Relaxed surfaces of MgH4SeO5 (P21/c)

Miller indices refer to the conventional cell with roughly a = 6.5 Å, b = 8.8 Å, c = 9.2 Å, beta = 125.2°. A slab's termination, or an adsorbate's site, needn't be the most stable one. Unless it was free, the lattice is the bulk crystal's, which may come from another functional.

A (011) slab (32 H, 8 Mg, 40 O and 8 Se atoms), relaxed in r2SCAN:
88
Lattice="6.4756 0 0 1.1578 11.5354 0 0 0 26.4736" pbc="T T F"
H 5.201 2.296 7.23
H 0.251 1.777 7.435
O 1.811 1.708 7.463
H 6.708 10.384 7.519
O 5.749 1.63 7.648
Se 2.286 0.438 8.44
O 6.462 10.348 8.449
H 2.24 3.574 8.463
H 4.969 9.192 8.643
O 4.314 8.478 8.738
H 7.157 9.791 8.895
H 3.448 8.856 9.01
O 2.813 3.673 9.233
O 3.506 1.128 9.41
H 3.123 2.739 9.373
O 6.685 7.091 9.381
Mg 5.476 0.776 9.492
O 1.015 0.369 9.603
Mg 4.765 6.915 9.932
O 1.921 9.07 9.857
O 2.729 6.537 10.013
Se 6.2 3.991 10.242
Se 1.409 7.544 10.462
O 4.876 5.011 10.628
O 5.66 2.465 10.789
Mg 2.818 4.744 11.019
O 6.589 11.075 11.15
Mg 2.175 10.682 11.238
O 0.826 4.428 11.45
O 4.141 10.203 11.595
H 4.114 2.647 11.68
O 4.83 7.683 11.833
H 4.559 8.648 11.831
H 0.462 1.592 11.98
O 3.259 3.018 11.988
H 2.63 2.287 12.109
Se 5.267 11.321 12.2
H 4.149 7.163 12.325
O 1.131 1.017 12.405
O 2.996 5.906 12.842
H 6.371 7.136 12.921
O 1.773 9.577 12.88
H 6.787 4.035 13.133
H 1.395 6.653 13.162
H 0.847 0.877 13.341
H 7.396 9.795 13.312
O 7.018 6.871 13.594
H 2.42 9.312 13.553
O 5.795 10.542 13.632
O 6.502 3.896 14.069
H 4.642 9.285 14.148
Se 3.525 5.127 14.274
H 5.003 2.625 14.365
O 4.374 1.895 14.486
H 0.696 3.32 14.494
H 4.232 7.8 14.643
O 3.961 8.765 14.64
H 3.519 2.266 14.793
O 4.651 6.245 14.878
O 0.332 0.485 15.023
Mg 6.616 5.766 15.236
O 2.202 5.373 15.324
Mg 4.815 0.168 15.454
O 1.974 2.448 15.685
O 3.915 11.437 15.845
Se 0.907 8.904 16.012
Se 1.433 0.921 16.232
Mg 4.026 9.533 16.542
O 6.063 9.911 16.461
O 6.87 7.378 16.617
O 6.618 4.544 16.87
Mg 2.157 4.137 16.982
H 4.51 2.173 17.1
O 4.128 3.784 17.064
O 2.106 9.357 17.092
O 4.821 1.239 17.24
H 5.344 7.592 17.463
H 1.634 6.657 17.579
O 4.477 7.97 17.735
H 3.822 7.256 17.831
H 5.394 1.338 18.01
Se 5.347 4.475 18.034
O 2.329 6.1 18.025
O 1.885 3.283 18.825
H 0.907 3.136 19.039
O 5.823 3.204 19.011
H 2.083 6.064 18.954
H 2.432 2.617 19.244

A (001) slab (32 H, 8 Mg, 40 O and 8 Se atoms), relaxed in r2SCAN:
88
Lattice="6.4756 0 0 0 8.7406 0 0 0 29.1777" pbc="T T F"
H 5.711 0.194 7.418
O 4.438 1.42 7.509
O 0.037 8.377 7.488
Se 4.948 2.992 7.672
H 2.804 1.199 7.785
H 1.258 0.65 7.882
H 6.234 7.563 7.939
O 1.894 1.375 8.127
O 3.574 3.728 8.458
Mg 1.618 3.143 8.949
O 6.068 2.887 8.966
O 5.521 6.127 9.019
O 1.532 5.175 9.176
Mg 3.593 5.552 9.27
O 3.118 7.496 9.286
H 3.737 8.204 9.518
H 2.26 7.653 9.734
H 5.603 1.348 9.862
Se 0.214 5.695 10.156
H 5.983 8.629 10.336
O 5.362 0.628 10.493
O 0.786 7.21 10.707
O 1.866 2.823 10.965
O 3.693 4.887 11.234
H 3.03 4.162 11.309
Se 2.386 1.274 11.49
H 0.252 3.226 11.692
H 5.231 3.732 11.774
H 3.422 5.616 11.864
O 5.87 3.103 12.145
O 1.074 0.768 12.455
Mg 5.494 1.159 12.564
O 3.515 1.678 12.679
O 2.965 6.931 12.734
Mg 0.982 7.472 12.798
O 5.406 7.868 12.959
O 0.605 5.563 13.328
H 2.996 3.024 13.674
H 1.239 4.928 13.698
H 6.216 5.454 13.777
Se 4.095 7.353 13.929
H 3.385 4.458 14.229
O 2.709 3.747 14.286
O 4.622 5.826 14.489
O 5.67 1.456 14.688
H 0.431 0.087 14.949
O 1.107 8.117 14.891
Se 6.198 2.982 15.249
H 4.077 1.084 15.4
H 2.578 0.557 15.479
H 0.82 7.395 15.503
O 3.212 1.193 15.85
O 4.886 3.498 16.219
O 0.852 2.561 16.443
Mg 2.835 3.102 16.38
O 0.301 6.048 16.499
Mg 4.798 5.53 16.614
O 2.742 5.138 16.722
O 4.422 7.473 17.032
H 0.394 1.246 17.313
H 5.061 8.102 17.403
H 3.564 7.596 17.486
Se 1.431 5.644 17.688
O 0.123 0.517 17.944
H 0.786 8.533 17.869
O 1.95 7.193 18.213
O 3.031 2.839 18.471
O 4.931 4.999 18.685
H 4.309 4.259 18.841
Se 3.603 1.325 19.022
H 4.689 5.718 19.315
H 1.556 3.283 19.443
H 0.08 3.834 19.66
Mg 0.224 1.182 19.908
O 0.699 3.126 19.892
O 2.284 0.805 20.001
O 4.771 1.757 20.158
O 4.224 7.257 20.211
Mg 2.199 7.513 20.229
O 0.242 8.098 20.719
O 1.923 5.745 21.05
H 4.059 3.193 21.238
H 2.559 5.02 21.296
H 1.013 5.569 21.392
Se 5.344 7.363 21.505
O 3.78 4.006 21.689
O 5.855 5.79 21.669
H 4.582 4.564 21.76

A (10-1) slab (32 H, 8 Mg, 40 O and 8 Se atoms), relaxed in r2SCAN:
88
Lattice="7.6164 0 0 0 8.7406 0 0 0 27.9557" pbc="T T F"
O 6.935 2.043 7.468
H 5.306 1.49 7.618
H 5.412 4.666 7.642
O 4.333 1.425 7.792
H 6.21 3.284 7.936
Se 0.675 1.321 8.144
H 4.237 0.607 8.3
O 5.504 3.945 8.274
O 1.613 2.635 8.658
Mg 3.552 3.145 8.673
O 3.118 5.109 8.658
H 6.323 5.009 9.564
O 0.056 0.747 9.653
O 1.738 7.189 9.655
O 5.315 8.036 9.929
Mg 7.385 7.541 10.017
O 6.831 5.617 10.133
Se 2.402 5.667 10.073
H 1.052 3.158 10.262
H 4.708 7.338 10.306
H 5.254 0.069 10.518
O 3.842 2.509 10.54
H 2.268 8.532 10.812
O 3.772 6.114 11.004
H 2.915 1.21 11.14
H 6.506 5.507 11.054
O 0.693 3.105 11.175
O 2.321 0.5 11.495
Se 5.17 2.994 11.482
Mg 0.287 1.214 11.729
H 1.147 3.75 11.74
O 5.826 1.492 11.933
O 7.525 7.932 11.961
O 6.099 5.863 12.808
H 3.115 8.113 12.835
O 4.383 3.522 12.904
Mg 3.986 5.567 12.967
O 1.943 4.913 13.214
Se 6.71 7.358 13.355
O 3.569 7.49 13.429
H 5.351 1.126 13.608
H 1.36 5.62 13.591
O 0.568 1.846 13.658
H 1.994 4.205 13.891
H 6.606 4.535 14.065
O 0.416 6.895 14.298
H 3.25 7.615 14.347
H 7.24 3.121 14.365
O 5.032 1.251 14.527
Se 1.891 1.382 14.6
O 6.658 3.828 14.741
Mg 4.615 3.173 14.989
H 5.485 0.627 15.12
O 2.502 2.877 15.148
O 4.218 5.219 15.052
O 1.076 0.809 15.995
O 2.775 7.248 16.023
H 7.454 4.991 16.215
Mg 0.698 7.527 16.226
Se 3.431 5.747 16.474
O 6.28 8.241 16.46
O 0.292 5.636 16.78
H 5.686 7.531 16.816
H 2.095 3.234 16.902
O 4.829 2.627 16.951
H 6.333 0.209 17.144
O 4.759 6.232 17.416
H 3.346 8.671 17.438
H 3.893 1.403 17.65
H 7.549 5.583 17.693
O 1.77 3.124 17.823
Mg 1.216 1.2 17.939
Se 6.199 3.073 17.883
O 3.286 0.705 18.027
O 6.862 1.552 18.301
O 0.929 7.993 18.303
H 2.277 3.732 18.392
O 5.483 3.632 19.298
Mg 5.049 5.596 19.283
O 6.987 6.106 19.297
O 3.097 4.795 19.682
H 4.364 8.134 19.656
Se 0.309 7.42 19.811
H 2.39 5.456 20.02
O 4.268 7.316 20.163
H 3.188 4.074 20.313
H 3.295 7.251 20.338
O 1.666 6.698 20.488

A (110) slab (48 H, 12 Mg, 60 O and 12 Se atoms), relaxed in r2SCAN:
132
Lattice="9.2167 0 0 3.7363 10.2162 0 0 0 30.5607" pbc="T T F"
H 3.866 0.113 7.785
O 3.48 6.319 7.809
H 3.001 5.478 7.86
O 3.353 0.828 8.169
H 1.934 3.068 8.202
H 4.349 6.1 8.251
H 2.601 0.39 8.702
O 2.638 3.503 8.695
Mg 11.757 7.675 9.024
O 10.867 9.373 9.056
O 5.585 5.957 9.359
H 2.21 3.877 9.509
Mg 4.107 2.131 9.563
O 10.521 6.349 9.708
O 5.234 10.181 9.692
H 4.808 7.157 9.989
H 4.619 8.772 10.011
Se 9.491 9.602 10.029
O 5.691 1.087 10.156
O 4.144 7.897 10.175
Se 6.099 4.677 10.32
O 4.633 3.788 10.557
O 2.876 1.724 11.045
Se 1.36 0.926 11.077
O 1.684 4.232 11.191
Se 10.723 5.93 11.329
H 6.734 7.268 11.51
O 7.165 8.14 11.576
O 10.032 9.148 11.586
H 9.37 3.474 11.681
O 6.278 5.433 11.84
H 6.48 8.8 11.828
O 9.15 6.118 11.952
H 3.721 7.912 11.985
H 5.375 1.761 12.057
O 8.473 3.337 12.054
Mg 3.298 3.333 12.219
O 5.373 10.05 12.329
H 8.392 2.422 12.371
H 7.368 0.067 12.543
H 4.819 5.303 12.792
Mg 8.821 7.985 12.822
O 4.951 2.086 12.877
O 3.631 7.985 12.951
O 7.999 0.597 13.087
O 3.951 4.986 13.129
Mg 7.87 4.968 13.134
H 11.963 7.667 13.231
H 5.627 2.643 13.357
H 4.589 0.345 13.578
O 2.1 3.008 13.838
H 7.516 0.923 13.877
Mg 4.201 9.648 13.925
O 8.267 9.635 13.869
H 3.878 5.174 14.079
O 7.565 6.804 14.103
O 10.446 7.554 14.132
O 6.673 3.668 14.178
H 10.185 4.177 14.338
H 7.404 9.497 14.317
H 9.921 5.732 14.503
O 9.494 4.852 14.571
Se 6.008 7.022 14.775
O 5.877 8.722 14.912
Se 2.377 1.782 14.971
O 0.811 1.096 15.087
O 12.142 9.12 15.474
O 7.076 1.494 15.648
Se 10.576 8.434 15.59
Se 6.945 3.195 15.786
O 3.459 5.364 15.99
H 3.032 4.484 16.057
H 5.549 0.72 16.244
H 2.768 6.039 16.223
O 2.507 2.663 16.429
O 6.28 6.549 16.383
O 5.388 3.412 16.457
H 9.075 5.043 16.481
Mg 8.752 0.568 16.636
O 4.686 0.582 16.691
O 10.853 7.208 16.723
H 5.437 9.293 16.684
H 8.364 9.871 16.983
H 7.326 7.573 17.204
H 0.99 2.549 17.33
Mg 5.083 5.248 17.426
O 9.002 5.23 17.432
O 4.954 9.619 17.473
O 9.322 2.231 17.609
Mg 4.132 2.231 17.739
O 8.002 8.13 17.684
H 8.134 4.914 17.768
H 5.585 10.149 18.018
O 7.58 0.166 18.231
H 4.56 7.794 18.19
Mg 9.655 6.883 18.341
O 4.48 6.879 18.507
H 7.578 8.455 18.503
H 9.232 2.305 18.576
O 3.803 4.098 18.609
H 6.473 1.416 18.732
O 6.675 4.784 18.72
H 3.583 6.743 18.88
O 2.921 1.068 18.975
O 5.788 2.076 18.985
H 6.219 2.948 19.051
Se 2.23 4.286 19.232
O 11.269 5.984 19.369
O 10.077 8.492 19.515
Se 11.593 9.29 19.484
O 8.32 6.428 20.004
Se 6.854 5.539 20.24
O 8.809 2.319 20.386
O 7.262 9.129 20.405
Se 3.462 0.614 20.531
H 8.334 1.444 20.55
H 8.145 3.06 20.572
O 7.719 0.035 20.869
O 2.432 3.868 20.852
Mg 8.845 8.085 20.997
H 10.743 6.339 21.051
O 7.368 4.26 21.201
O 2.086 0.843 21.505
Mg 1.196 2.542 21.536
O 10.315 6.713 21.866
H 10.352 9.826 21.859
H 8.604 4.117 22.31
H 11.019 7.148 22.359
O 9.6 9.388 22.392
H 9.952 4.739 22.7
O 9.473 3.897 22.752
H 9.087 10.104 22.776
